Relaxed point defects in BaSm4SeSi3O12 (P-6)

Each is one defect in a periodic cell, named by the atoms that it adds and removes. Nearby atoms may have rearranged, and its site needn't be the most stable one. Unless it was free, the lattice is the bulk crystal's, which may come from another functional.

One Se vacancy (Ba4O48Se3Si12Sm16, charge +2), loosely relaxed in r2SCAN:
83
Lattice="9.8661 0 0 4.933 8.5443 0 0 0 13.9241" pbc="T T T"
Si 6.199 0.331 0.01
Si 2.123 3.012 0.011
Si 6.482 5.2 0.006
O 4.709 1.045 0.202
O 6.613 3.552 0.183
O 3.486 3.944 0.202
O 2.098 1.937 1.249
O 7.136 0.852 1.251
O 5.565 5.734 1.256
Ba 9.863 5.699 1.688
Sm 4.941 2.852 1.8
O 9.074 2.735 2.266
O 12.845 6.497 2.279
O 7.692 7.869 2.275
O 11.528 4.372 3.303
O 7.891 4.92 3.324
O 10.188 7.799 3.306
Sm 7.331 0.036 3.511
O 3.877 1.517 3.452
Sm 1.298 2.182 3.511
O 6.625 2.596 3.454
Si 8.109 3.309 3.467
O 4.31 4.432 3.457
Si 12.816 5.362 3.467
Sm 6.178 6.329 3.511
Si 8.686 8.419 3.466
O 8.998 3.049 4.799
O 12.59 6.244 4.81
O 8.037 7.784 4.811
Se 4.94 8.543 4.992
Ba 9.872 5.698 5.197
Sm 4.937 2.849 5.263
O 6.781 1.01 5.632
O 2.42 2.172 5.631
O 5.603 5.367 5.631
O 10.628 3.812 6.94
O 7.856 5.983 6.938
O 11.119 7.299 6.942
Si 6.097 0.352 6.975
O 4.606 1.069 6.975
Sm 8.63 2.198 6.967
Si 2.191 3.091 6.976
O 6.648 3.459 6.977
O 3.559 4.021 6.977
Si 6.517 5.106 6.974
Sm 13.511 6.376 6.969
Sm 7.455 8.512 6.968
O 6.808 0.991 8.304
O 2.383 2.15 8.301
O 5.608 5.407 8.3
Se 0.002 -0.001 8.685
Sm 4.936 2.845 8.718
Ba 9.871 5.697 8.66
O 8.98 3.01 9.127
O 12.637 6.262 9.126
O 7.996 7.807 9.121
Sm 7.398 0.027 10.445
O 3.985 1.488 10.436
Sm 1.259 2.119 10.439
O 6.588 2.702 10.438
Si 8.061 3.407 10.408
O 4.235 4.348 10.438
O 11.44 4.305 10.432
O 7.878 5.027 10.427
Si 12.753 5.27 10.408
Sm 6.15 6.395 10.442
O 10.285 7.749 10.431
Si 8.793 8.405 10.406
O 8.983 2.97 11.684
O 12.672 6.29 11.683
O 7.947 7.829 11.68
Ba 9.868 5.699 12.132
Sm 4.937 2.844 12.184
O 6.741 1.057 12.568
O 2.481 2.172 12.573
O 5.567 5.317 12.576
Se 4.935 8.543 12.65
Sm 8.603 2.295 13.888
O 10.597 3.813 13.883
O 7.869 6.009 13.882
Sm 13.439 6.298 13.889
O 11.135 7.269 13.888
Sm 7.561 8.488 13.889

One Se vacancy (Ba4O48Se3Si12Sm16, charge +1, atomic moments summing to 0.4 μB), relaxed in r2SCAN:
83
Lattice="9.8661 0 0 4.933 8.5443 0 0 0 13.9241" pbc="T T T"
Si 6.156 0.336 0.001
Sm 8.632 2.235 0.002
Sm 13.489 6.354 0.004
Sm 7.486 8.501 0.004
O 6.637 3.513 0.127
O 4.664 1.041 0.153
O 3.505 3.979 0.154
O 7.045 0.899 1.258
O 2.168 1.991 1.253
O 5.576 5.625 1.268
Ba 9.867 5.696 1.706
Sm 4.944 2.855 1.782
O 9.042 2.849 2.246
O 12.777 6.42 2.266
O 7.8 7.841 2.259
O 11.494 4.324 3.348
O 10.249 7.791 3.35
O 3.917 1.51 3.444
O 7.871 4.98 3.37
Sm 7.421 0.018 3.467
Sm 1.237 2.113 3.469
O 6.612 2.637 3.451
Si 8.081 3.367 3.471
O 4.287 4.401 3.456
Si 12.785 5.309 3.476
Sm 6.145 6.409 3.469
Si 8.748 8.416 3.47
O 8.978 3.042 4.787
O 12.604 6.227 4.804
O 8.043 7.806 4.801
Sm 4.936 2.846 5.232
Ba 9.872 5.699 5.196
Se 4.936 8.538 5.171
O 6.798 1.009 5.622
O 2.407 2.154 5.621
O 5.597 5.385 5.623
O 10.627 3.809 6.944
O 7.853 5.987 6.943
O 11.123 7.3 6.947
Si 6.107 0.356 6.961
O 4.615 1.071 6.966
Sm 8.626 2.202 6.966
Si 2.189 3.079 6.96
O 6.643 3.466 6.965
O 3.555 4.011 6.966
Si 6.51 5.114 6.96
Sm 13.514 6.37 6.969
Sm 7.46 8.515 6.965
O 6.812 0.995 8.296
O 2.385 2.146 8.294
O 5.603 5.407 8.293
Se 0 0 8.705
Sm 4.937 2.847 8.71
Ba 9.869 5.694 8.67
O 8.985 3.004 9.146
O 12.637 6.268 9.144
O 7.987 7.805 9.141
Sm 7.401 0.016 10.443
O 3.994 1.483 10.434
Sm 1.247 2.127 10.439
O 6.588 2.709 10.437
Si 8.063 3.408 10.426
O 4.226 4.343 10.438
O 11.429 4.316 10.437
O 7.889 5.029 10.432
Si 12.749 5.273 10.427
Sm 6.162 6.404 10.44
O 10.282 7.736 10.434
Si 8.793 8.399 10.423
O 8.974 2.974 11.71
O 12.673 6.282 11.709
O 7.956 7.831 11.705
Sm 4.935 2.844 12.183
Ba 9.868 5.697 12.16
Se 0 0.001 12.472
O 6.735 1.036 12.561
O 2.467 2.187 12.563
O 5.587 5.327 12.57
Si 2.145 3.045 13.922
O 10.602 3.813 13.89
Si 6.5 5.159 13.921
O 7.863 6.006 13.894
O 11.139 7.275 13.9

One Ba vacancy (Ba3O48Se4Si12Sm16, charge -2), loosely relaxed in r2SCAN:
83
Lattice="9.8661 0 0 4.933 8.5443 0 0 0 13.9241" pbc="T T T"
Sm 8.65 2.238 0.028
O 10.576 3.641 0.004
O 7.732 6.121 0.004
Sm 13.476 6.384 0.03
O 11.3 7.34 0.002
Sm 7.468 8.482 0.027
O 6.799 1.085 1.306
O 2.472 2.115 1.308
O 5.53 5.358 1.303
Se 9.865 0.001 1.557
Sm 4.939 2.847 1.749
O 8.973 2.784 2.296
O 12.843 6.381 2.307
O 7.783 7.935 2.306
Sm 7.416 0.013 3.381
Sm 1.23 2.113 3.386
O 11.507 4.262 3.386
O 7.807 4.989 3.399
Sm 6.158 6.417 3.383
O 10.286 7.825 3.379
O 3.961 1.52 3.499
O 6.577 2.658 3.499
Si 8.051 3.395 3.48
O 4.277 4.357 3.495
Si 12.767 5.267 3.481
Si 8.789 8.42 3.481
O 8.934 3.083 4.819
O 12.593 6.172 4.83
O 8.095 7.816 4.831
Ba 9.868 5.695 4.997
Sm 4.938 2.847 5.215
Se 4.936 8.537 5.199
O 6.837 1.009 5.662
O 2.387 2.117 5.663
O 5.574 5.419 5.662
Sm 8.627 2.215 6.93
O 10.631 3.819 6.941
O 7.858 5.98 6.941
Sm 13.5 6.368 6.931
O 11.112 7.299 6.941
Sm 7.471 8.506 6.93
Si 6.111 0.354 6.973
O 4.62 1.074 6.97
Si 2.184 3.075 6.973
O 6.637 3.471 6.97
O 3.554 4.004 6.97
Si 6.507 5.12 6.972
O 6.784 0.977 8.338
O 2.385 2.181 8.337
O 5.627 5.394 8.334
Se 0.002 -0.001 8.653
Sm 4.938 2.846 8.712
Ba 9.869 5.697 8.667
O 8.96 3.049 9.134
O 12.613 6.224 9.131
O 8.039 7.81 9.129
O 4.112 1.429 10.436
O 6.579 2.839 10.435
Si 8.084 3.467 10.445
O 4.118 4.271 10.436
Si 12.688 5.261 10.445
Si 8.834 8.357 10.444
Sm 11.048 2.148 10.472
O 11.334 4.36 10.52
O 7.978 5.09 10.514
Sm 6.217 6.444 10.471
O 10.29 7.632 10.521
Sm 12.343 8.497 10.472
O 8.995 2.964 11.693
O 12.673 6.305 11.691
O 7.937 7.825 11.69
Se 9.864 0.002 12.199
Sm 4.938 2.848 12.18
Ba 9.867 5.699 12.492
O 6.785 1.05 12.552
O 2.446 2.142 12.555
O 5.568 5.361 12.554
Si 6.143 0.373 13.91
O 4.623 1.011 13.911
Si 2.186 3.04 13.911
O 6.683 3.506 13.913
O 3.502 4.033 13.911
Si 6.476 5.141 13.909

One Sm vacancy (Ba4O48Se4Si12Sm15, charge -3), loosely relaxed in r2SCAN:
83
Lattice="9.8661 0 0 4.933 8.5443 0 0 0 13.9241" pbc="T T T"
Sm 8.604 2.174 0.034
Sm 13.543 6.373 0.033
Sm 7.439 8.542 0.035
O 6.968 0.85 1.232
O 2.188 2.081 1.23
O 5.643 5.614 1.231
Ba 9.866 5.694 1.737
Se 9.864 0.002 1.79
O 9.036 3.013 2.216
O 12.604 6.308 2.214
O 7.964 7.756 2.215
Sm 7.4 0.09 3.44
Sm 1.313 2.088 3.438
Sm 6.098 6.359 3.441
Si 8.112 3.36 3.509
O 11.513 4.295 3.495
O 7.829 4.963 3.492
Si 12.763 5.338 3.509
O 10.256 7.816 3.492
Si 8.728 8.378 3.509
O 3.72 1.445 3.609
O 6.757 2.487 3.609
O 4.331 4.599 3.612
O 9.086 3.066 4.796
O 12.532 6.33 4.795
O 7.99 7.685 4.8
Sm 4.935 2.843 4.981
Se 9.864 0.003 5.248
Ba 9.865 5.693 5.22
O 6.92 0.93 5.726
O 2.28 2.082 5.725
O 5.601 5.537 5.728
O 4.609 1.089 6.87
Sm 8.621 2.197 6.912
O 6.625 3.453 6.872
O 3.575 4.003 6.87
Sm 13.516 6.372 6.913
Sm 7.453 8.513 6.913
Si 6.082 0.357 6.994
Si 2.202 3.095 6.991
O 10.665 3.871 7.006
Si 6.516 5.094 6.993
O 7.889 5.921 7.011
O 11.043 7.299 7.008
O 6.709 1.001 8.366
O 2.443 2.227 8.363
O 5.641 5.316 8.364
Sm 4.935 2.848 8.709
Ba 9.87 5.694 8.725
Se 14.796 8.541 8.678
O 8.893 3.051 9.074
O 12.639 6.155 9.063
O 8.076 7.863 9.068
Si 8.053 3.409 10.423
Si 12.752 5.262 10.421
Si 8.799 8.409 10.421
Sm 7.405 0.039 10.51
O 4.028 1.484 10.474
Sm 1.258 2.109 10.505
O 6.57 2.737 10.473
O 4.208 4.312 10.476
O 11.419 4.32 10.496
O 7.9 5.033 10.489
Sm 6.143 6.402 10.507
O 10.28 7.724 10.495
O 9.03 2.909 11.626
O 12.7 6.367 11.615
O 7.871 7.815 11.62
Ba 9.869 5.696 12.196
Se 9.865 0.002 12.283
Sm 4.935 2.845 12.351
O 6.811 0.994 12.56
O 2.382 2.142 12.561
O 5.599 5.414 12.562
O 4.605 0.848 13.783
O 6.83 3.57 13.781
O 3.367 4.128 13.776
Si 6.128 0.289 13.892
Si 2.12 3.09 13.89
O 10.527 3.794 13.872
Si 6.55 5.168 13.892
O 7.89 6.079 13.869
O 11.181 7.218 13.869

One Si vacancy (Ba4O48Se4Si11Sm16, charge -4), relaxed in r2SCAN:
83
Lattice="9.8661 0 0 4.933 8.5443 0 0 0 13.9241" pbc="T T T"
Si 6.123 0.293 -0.001
O 4.628 0.989 0
Si 2.141 3.064 0
O 6.54 3.226 -0.001
O 10.566 3.779 -0.001
O 3.477 4.013 0
Sm 4.051 6.235 -0.001
O 8.167 6.491 -0.001
O 11.212 7.245 0
Sm 7.469 8.454 -0.001
O 2.364 2.17 1.348
O 6.827 0.916 1.355
O 5.418 5.305 1.566
Se 9.84 0.035 1.658
Sm 5.054 3.007 1.679
Ba 9.81 5.734 1.685
O 8.997 2.965 2.259
O 12.67 6.32 2.336
O 7.772 7.906 2.466
Sm 6.083 6.345 3.303
Sm 1.283 2.081 3.402
O 10.282 7.733 3.378
Sm 12.377 8.482 3.389
O 4.039 1.513 3.505
O 6.602 2.773 3.509
Si 8.088 3.437 3.52
O 11.35 4.309 3.477
O 7.931 5.057 3.505
O 4.105 4.277 3.606
Si 12.68 5.247 3.552
Si 8.826 8.441 3.57
O 8.962 3.028 4.83
O 12.55 6.194 4.877
O 8.285 7.904 4.996
Sm 4.942 2.851 5.204
Ba 9.852 5.711 5.236
Se 4.958 8.503 5.213
O 6.839 0.978 5.624
O 2.364 2.147 5.631
O 5.576 5.362 5.632
Sm 2.533 0.009 6.962
Si 6.108 0.376 6.961
O 4.652 1.156 6.96
Sm 8.636 2.157 6.962
Si 2.176 3.08 6.961
O 6.664 3.45 6.96
O 10.624 3.821 6.961
O 3.536 4.007 6.961
Si 6.491 5.092 6.96
O 7.831 5.958 6.96
Sm 13.532 6.365 6.961
O 11.078 7.324 6.961
O 6.839 0.978 8.299
O 2.364 2.146 8.29
O 5.576 5.362 8.289
Sm 4.942 2.85 8.717
Ba 9.852 5.71 8.686
Se 4.959 8.505 8.707
O 8.286 7.903 8.925
O 12.55 6.194 9.045
O 8.959 3.031 9.09
O 4.105 4.276 10.316
O 4.039 1.513 10.417
O 6.601 2.774 10.414
Si 8.088 3.438 10.401
O 11.35 4.308 10.444
O 7.93 5.058 10.418
Si 12.679 5.247 10.37
Si 8.827 8.44 10.351
Sm 1.283 2.078 10.52
O 10.283 7.732 10.544
Sm 12.38 8.483 10.533
Sm 6.081 6.348 10.618
O 7.772 7.907 11.455
O 12.668 6.319 11.586
O 8.997 2.965 11.661
Sm 5.053 3.009 12.243
Ba 9.811 5.735 12.238
Se 9.84 0.034 12.269
O 5.417 5.305 12.356
O 6.827 0.915 12.567
O 2.365 2.171 12.575
Sm 8.49 2.266 13.922

One Si vacancy (Ba4O48Se4Si11Sm16, charge -3, atomic moments summing to 0.6 μB), relaxed in r2SCAN:
83
Lattice="9.8661 0 0 4.933 8.5443 0 0 0 13.9241" pbc="T T T"
Si 6.152 0.293 -0.001
O 4.649 0.972 0
Si 2.128 3.035 -0.001
O 3.467 3.978 0
Sm 4.013 6.173 -0.001
O 8.201 6.454 0
O 11.256 7.246 -0.001
Sm 7.529 8.424 -0.001
O 2.359 2.146 1.346
O 6.845 0.938 1.35
Se 9.843 0.039 1.482
O 5.405 5.295 1.558
Sm 5.033 2.999 1.684
Ba 9.844 5.728 1.694
O 9.011 2.938 2.277
O 12.693 6.35 2.361
O 7.726 7.913 2.48
Sm 6.085 6.297 3.306
Sm 1.316 2.105 3.404
O 10.26 7.756 3.352
Sm 12.338 8.515 3.382
O 4.005 1.523 3.506
O 6.605 2.754 3.507
Si 8.092 3.422 3.528
O 11.374 4.315 3.473
O 7.933 5.042 3.491
O 4.124 4.294 3.613
Si 12.696 5.263 3.567
Si 8.799 8.448 3.572
O 8.962 3.037 4.844
O 12.542 6.194 4.896
O 8.288 7.903 5.003
Se 4.961 8.504 5.124
Sm 4.942 2.85 5.211
Ba 9.851 5.713 5.239
O 6.839 0.974 5.623
O 2.357 2.149 5.632
O 5.581 5.367 5.633
Sm 2.539 0.012 6.961
Si 6.105 0.372 6.961
O 4.65 1.156 6.962
Sm 8.628 2.17 6.961
Si 2.17 3.086 6.961
O 6.665 3.451 6.96
O 10.619 3.826 6.961
O 3.535 4.008 6.961
Si 6.497 5.095 6.961
O 7.835 5.961 6.96
Sm 13.527 6.357 6.961
O 11.073 7.321 6.962
O 6.84 0.974 8.299
O 2.356 2.148 8.289
O 5.582 5.366 8.29
Sm 4.942 2.851 8.711
Ba 9.851 5.712 8.683
Se 4.961 8.505 8.799
O 8.286 7.902 8.92
O 12.542 6.194 9.026
O 8.96 3.038 9.076
O 4.124 4.294 10.309
Si 8.798 8.447 10.349
O 4.004 1.522 10.415
O 6.605 2.754 10.415
Si 8.092 3.422 10.394
O 11.373 4.315 10.449
O 7.933 5.042 10.433
Si 12.696 5.263 10.355
Sm 1.317 2.105 10.518
Sm 12.337 8.516 10.541
Sm 6.085 6.298 10.617
O 10.261 7.756 10.566
O 7.727 7.913 11.443
O 9.012 2.935 11.644
O 12.692 6.35 11.562
Sm 5.032 2.998 12.238
Ba 9.844 5.73 12.229
Se 9.842 0.039 12.441
O 5.404 5.295 12.364
O 6.843 0.938 12.572
O 2.361 2.146 12.576
Sm 8.45 2.36 13.923
O 6.504 3.253 13.923
O 10.566 3.773 13.922

One interstitial O atom (Ba4O49Se4Si12Sm16, charge -2), loosely relaxed in r2SCAN:
85
Lattice="9.8661 0 0 4.933 8.5443 0 0 0 13.9241" pbc="T T T"
O 6.774 3.514 0.023
O 3.876 3.82 0.015
Si 6.542 5.142 0.015
O 7.841 6.096 0.021
Sm 2.489 0.061 0.068
Si 6.088 0.365 0.087
Sm 13.425 6.173 0.083
O 11.148 7.335 0.053
O 4.599 1.014 0.16
O 11.635 4.815 0.201
O 2.291 2.29 1.325
O 6.813 1.015 1.401
O 5.644 5.412 1.368
Se 9.871 0.043 1.785
Sm 4.97 2.853 1.751
Ba 9.869 5.764 1.762
O 9.01 3.086 2.14
O 7.94 7.846 2.271
O 12.728 6.414 2.382
Sm 11.104 2.171 3.449
Si 8.099 3.445 3.446
Sm 7.452 0.012 3.516
O 4.006 1.495 3.483
O 6.629 2.744 3.497
O 4.207 4.361 3.515
O 11.414 4.384 3.506
O 7.906 5.061 3.513
Sm 6.164 6.45 3.487
O 10.289 7.752 3.506
Si 8.802 8.417 3.529
Si 12.746 5.312 3.574
O 9.025 2.987 4.71
O 8.019 7.837 4.831
O 12.626 6.242 4.903
Sm 4.938 2.871 5.217
Se 0.036 0.003 5.333
Ba 9.87 5.71 5.267
O 6.819 0.989 5.634
O 2.432 2.184 5.582
O 5.588 5.438 5.644
Sm 8.606 2.203 6.932
Si 2.197 3.081 6.934
O 6.586 3.462 6.903
O 10.63 3.793 6.938
O 3.544 4.045 6.941
Si 6.12 0.353 6.979
O 4.631 1.062 6.96
Si 6.497 5.109 6.968
O 7.85 5.967 6.968
Sm 13.534 6.404 7.023
O 11.1 7.299 6.978
Sm 7.46 8.532 7.025
O 2.446 2.127 8.233
O 6.855 0.97 8.296
O 5.612 5.411 8.316
Sm 4.821 2.852 8.702
Ba 9.869 5.684 8.732
Se 9.904 0.086 8.807
O 8.708 3.283 8.874
O 12.589 6.181 9.102
O 8.068 7.739 9.146
O 6.447 2.78 10.323
Si 7.951 3.386 10.287
O 4.018 1.453 10.401
Si 12.704 5.271 10.443
Si 8.816 8.383 10.448
O 4.173 4.341 10.462
O 11.378 4.309 10.521
Sm 6.197 6.404 10.528
O 10.308 7.727 10.536
Sm 7.456 0.099 10.556
O 7.932 4.973 10.66
Sm 11.058 2.107 10.92
O 8.774 2.464 11.337
O 12.653 6.344 11.662
O 7.917 7.865 11.707
Sm 4.974 2.829 12.192
Ba 9.931 5.696 12.304
Se 4.92 8.359 12.382
O 6.722 1.032 12.646
O 2.721 2.159 12.611
O 5.637 5.359 12.593
O 10.467 2.99 13.209
Sm 8.603 2.072 13.892
Si 2.188 3.228 13.868

One interstitial Se atom (Ba4O48Se5Si12Sm16, charge -2), loosely relaxed in r2SCAN:
85
Lattice="9.8661 0 0 4.933 8.5443 0 0 0 13.9241" pbc="T T T"
Sm 13.412 6.324 0.14
O 11.174 7.276 0.121
O 5.591 5.523 1.098
O 2.554 2.043 1.185
O 6.715 1.107 1.283
Se 9.859 0.393 1.628
Ba 9.173 5.893 1.615
Sm 4.984 2.85 1.712
O 8.488 3.368 1.894
Se 11.645 4.648 2.128
O 7.798 7.939 2.311
O 13.517 6.659 2.705
O 10.292 7.815 3.273
Si 7.935 3.473 3.41
O 4.674 4.526 3.419
Sm 5.941 6.543 3.363
Sm 7.507 0.04 3.529
O 3.93 1.553 3.486
Si 8.817 8.456 3.499
Sm 1.5 2.199 3.64
O 6.565 2.595 3.576
O 7.681 5.073 3.65
Si 3.177 5.32 3.702
O 9.092 3.004 4.487
O 2.648 3.971 4.617
O 12.576 6.416 4.893
O 8.224 7.844 4.865
Ba 9.978 5.664 5.092
Sm 4.734 3.018 5.204
Se 0.12 0.045 5.257
O 6.983 0.85 5.725
O 5.442 5.49 5.755
O 2.429 1.93 5.862
O 6.595 3.448 6.846
Sm 8.616 2.197 6.858
O 10.578 3.7 6.906
Si 6.485 5.093 6.948
O 7.868 5.896 6.868
Si 6.125 0.325 7.005
O 4.665 1.074 6.969
Sm 13.489 6.403 7.013
O 11.041 7.263 7.023
Sm 7.517 8.437 6.951
Si 2.163 3.019 7.054
O 3.481 4.016 7.158
O 6.81 0.956 8.354
O 2.346 2.143 8.428
O 5.687 5.343 8.363
Ba 9.836 5.622 8.634
Se 9.865 0.014 8.657
Sm 4.933 2.815 8.687
O 8.853 3.058 9.003
O 8.062 7.719 9.084
O 12.644 6.284 9.236
O 4.124 1.383 10.36
O 6.543 2.783 10.413
Si 8.031 3.419 10.353
O 4.055 4.192 10.391
O 11.308 4.319 10.427
Sm 6.211 6.446 10.409
Si 8.832 8.329 10.381
Sm 12.341 8.471 10.444
Sm 11.042 2.096 10.48
O 7.95 5.04 10.485
Si 12.674 5.219 10.475
O 10.281 7.596 10.475
O 8.967 2.857 11.557
O 7.882 7.864 11.606
O 12.572 6.172 11.794
Sm 4.876 2.784 12.098
Ba 9.915 5.647 12.231
Se 14.72 8.428 12.223
O 5.457 5.339 12.346
O 2.431 2.074 12.491
O 6.786 0.924 12.55
O 7.674 6.077 13.571
O 6.546 3.5 13.726
O 10.553 3.561 13.694
O 3.553 3.973 13.736
Si 6.377 5.133 13.653
Sm 2.398 0.032 13.833
O 4.572 0.928 13.827
Sm 8.552 2.226 13.831
Si 2.199 3.021 13.843
Si 6.088 0.329 13.913

One interstitial Ba atom (Ba5O48Se4Si12Sm16, charge +2), loosely relaxed in r2SCAN:
85
Lattice="9.8661 0 0 4.933 8.5443 0 0 0 13.9241" pbc="T T T"
Sm 2.718 0.029 0.022
Si 2.243 3.171 0.003
Si 6.529 5.095 0.01
O 7.879 5.952 0.002
O 10.909 7.272 0.02
O 4.96 1.169 0.329
O 5.579 5.396 1.328
O 2.494 2.29 1.367
Se 0.274 0.04 1.577
Ba 9.83 5.722 1.739
Sm 4.745 3.099 1.754
O 8.842 2.9 2.169
O 8.063 7.788 2.202
Ba 7.211 0.564 2.281
O 12.761 6.536 2.829
O 11.367 4.303 3.33
O 6.473 2.801 3.419
Si 7.975 3.438 3.448
O 7.828 5.054 3.416
Sm 6.095 6.471 3.424
O 4.022 1.478 3.491
Sm 11.063 2.108 3.453
Si 8.75 8.41 3.53
O 4.197 4.347 3.59
O 10.239 7.717 3.64
Si 12.679 5.162 3.698
O 8.884 3.028 4.735
O 7.854 7.843 4.769
Sm 12.093 7.789 4.853
Se 9.778 0.014 5.2
Sm 4.877 2.834 5.264
Ba 9.581 5.559 5.25
O 12.441 5.639 5.258
O 2.422 2.223 5.527
O 5.584 5.443 5.703
O 6.625 1.184 5.84
Si 2.123 3.047 6.908
O 10.571 3.798 6.853
O 11.175 7.434 6.93
Sm 8.632 2.219 6.986
O 6.712 3.524 6.985
Si 6.522 5.139 7.003
Sm 7.321 8.505 7.032
O 7.807 6.097 7.074
Si 5.973 0.477 7.189
O 4.462 1.043 7.168
O 3.536 3.873 7.155
Sm 3.75 6.18 7.211
O 2.06 2.011 8.153
O 6.729 1.143 8.441
O 5.6 5.345 8.355
Ba 9.916 5.608 8.638
Se 14.632 8.485 8.574
Sm 5.006 2.917 8.792
O 8.966 3.026 9.116
O 12.547 6.223 9.201
O 7.614 7.986 9.387
O 10.17 7.775 9.951
O 3.855 1.604 10.344
Sm 1.285 2.028 10.329
Sm 12.299 8.432 10.316
Si 8.085 3.512 10.396
O 7.977 5.141 10.363
Sm 6.146 6.407 10.442
Si 8.787 8.494 10.419
O 6.575 2.947 10.494
O 11.453 4.246 10.487
O 4.245 4.442 10.489
Si 12.712 5.254 10.504
O 9.02 3.095 11.654
O 12.595 6.332 11.729
O 5.968 0.765 11.925
O 8.348 7.938 11.883
Se 0.141 0.042 12.079
Ba 9.864 5.739 12.124
Sm 4.892 2.894 12.163
O 5.604 5.449 12.622
O 2.524 2.17 12.667
Si 6.066 0.255 13.433
Sm 8.89 2.393 13.748
O 7.614 0.549 13.844
Sm 13.643 6.577 13.784
O 6.68 3.44 13.917
O 10.679 3.883 13.914
O 3.522 4.199 13.916

One interstitial Ba atom (Ba5O48Se4Si12Sm16, charge +1, atomic moments summing to 0.7 μB), loosely relaxed in r2SCAN:
85
Lattice="9.8661 0 0 4.933 8.5443 0 0 0 13.9241" pbc="T T T"
Si 2.238 3.16 0.001
O 3.506 4.202 0.001
Si 6.512 5.1 0.007
O 7.86 5.958 0.005
Sm 2.706 0.031 0.056
O 4.969 1.157 0.347
O 5.575 5.413 1.329
O 2.496 2.268 1.357
Se 0.231 0.058 1.609
Sm 4.741 3.109 1.749
Ba 9.832 5.729 1.732
O 8.831 2.934 2.153
O 8.052 7.798 2.234
Ba 7.094 0.61 2.318
O 12.781 6.516 2.747
O 11.359 4.305 3.29
O 6.473 2.877 3.418
Si 7.99 3.471 3.449
O 7.87 5.087 3.424
Sm 6.133 6.494 3.441
O 4.104 1.454 3.481
Sm 11.042 2.116 3.459
O 4.177 4.332 3.562
O 10.266 7.656 3.638
Si 8.805 8.386 3.555
Si 12.67 5.167 3.656
O 8.894 3.012 4.719
O 7.918 7.839 4.804
Sm 12.276 7.815 4.857
Se 0.078 0.04 5.233
O 12.456 5.631 5.211
Sm 4.881 2.866 5.258
Ba 9.647 5.591 5.262
O 2.441 2.251 5.507
O 5.589 5.403 5.677
O 6.636 1.183 5.8
Si 2.131 3.045 6.903
O 10.566 3.772 6.868
O 10.977 7.417 6.878
Sm 8.621 2.185 6.978
O 6.71 3.519 7.004
Si 6.514 5.137 6.996
Sm 7.366 8.492 7.047
Si 5.947 0.464 7.126
O 4.468 1.127 7.126
O 7.801 6.09 7.064
O 3.526 3.893 7.153
Sm 3.716 6.218 7.191
O 2.098 2.014 8.16
O 5.602 5.361 8.347
O 6.709 1.093 8.404
Ba 9.896 5.604 8.631
Se 14.652 8.493 8.615
Sm 4.988 2.914 8.769
O 8.961 3.009 9.126
O 12.53 6.245 9.213
O 7.632 7.969 9.418
O 10.17 7.743 10.01
Sm 1.283 2.027 10.321
Sm 12.286 8.447 10.304
O 3.87 1.592 10.351
Si 8.069 3.5 10.394
O 7.956 5.129 10.368
Sm 6.126 6.402 10.429
O 6.562 2.926 10.472
O 11.446 4.247 10.49
O 4.231 4.445 10.481
Si 12.7 5.264 10.507
Si 8.795 8.485 10.453
O 8.982 3.08 11.671
O 12.592 6.331 11.745
O 5.988 0.787 11.943
O 8.35 7.952 11.92
Se 0.148 0.038 12.115
Ba 9.844 5.72 12.125
Sm 4.889 2.901 12.154
O 5.587 5.438 12.619
O 2.534 2.171 12.66
Si 6.067 0.243 13.438
Sm 8.864 2.367 13.773
Sm 13.603 6.59 13.834
O 7.609 0.498 13.874
O 6.659 3.441 13.921
O 10.666 3.855 13.907
O 10.88 7.254 13.914

One interstitial Sm atom (Ba4O48Se4Si12Sm17, charge +3), loosely relaxed in r2SCAN:
85
Lattice="9.8661 0 0 4.933 8.5443 0 0 0 13.9241" pbc="T T T"
O 10.601 3.526 0.131
O 7.882 6.004 0.084
O 11.316 7.243 0.128
O 2.707 1.957 0.864
O 5.515 5.418 1.239
O 6.657 1.156 1.275
Se 14.508 8.472 1.357
Sm 4.936 2.953 1.69
Ba 9.927 5.69 1.73
O 7.545 8.14 2.325
Sm 1.331 1.726 2.458
O 9.12 2.936 2.712
O 11.688 4.085 2.95
O 12.778 6.6 3.032
O 10.112 7.954 3.239
O 7.77 5.182 3.291
Sm 7.305 0.328 3.353
O 3.784 1.702 3.427
Sm 5.885 6.444 3.362
Si 3.702 0.064 3.466
O 6.546 2.776 3.496
O 4.391 4.43 3.468
Si 7.939 3.603 3.637
Si 12.784 5.112 3.636
Sm 10.77 3.191 4.892
O 8.047 8.039 4.86
Se 9.877 0.352 4.992
O 8.569 3.569 5.162
O 12.289 5.11 5.189
Ba 9.655 6.171 5.187
Sm 4.901 2.914 5.301
O 6.708 1.113 5.622
O 5.506 5.493 5.643
O 2.578 2.192 5.941
O 7.801 6.075 6.907
O 11.227 7.338 6.859
Si 6.084 0.382 6.955
Si 6.447 5.212 6.972
Sm 13.474 6.332 6.997
Sm 7.408 8.54 7.03
O 4.592 1.021 7.056
Sm 8.432 2.225 7.121
O 6.526 3.561 7.052
O 10.704 3.687 7.083
Si 2.339 3.079 7.312
O 3.642 4.031 7.33
O 6.794 1.008 8.301
O 5.599 5.594 8.302
Se 9.803 0.057 8.516
O 2.484 2.093 8.559
Ba 9.84 5.707 8.609
Sm 5.011 2.786 8.805
O 12.655 6.276 9.098
O 8 7.813 9.146
O 8.94 3.051 9.178
Sm 6.217 6.502 10.348
Sm 10.933 2.177 10.374
O 4.183 4.307 10.443
O 11.361 4.378 10.355
O 7.948 5.113 10.434
Si 12.727 5.252 10.364
O 10.329 7.542 10.392
Si 8.895 8.314 10.41
Sm 12.348 8.481 10.387
O 4.296 1.344 10.473
O 6.622 2.778 10.511
Si 8.061 3.507 10.47
O 12.641 6.302 11.619
O 9.005 3.103 11.736
O 8.05 7.707 11.663
Se 0.059 0.06 12.074
Sm 4.931 2.799 12.12
Ba 9.927 5.681 12.213
O 2.438 2.296 12.263
O 5.677 5.516 12.53
O 6.955 0.893 12.583
Sm 3.714 6.391 13.643
O 4.632 0.821 13.654
Si 2.231 3.055 13.667
Sm 7.476 8.381 13.696
Sm 8.542 2.198 13.756
O 3.479 4.102 13.81
Si 6.15 0.292 13.88
O 6.636 3.517 13.873
Si 6.513 5.158 13.883
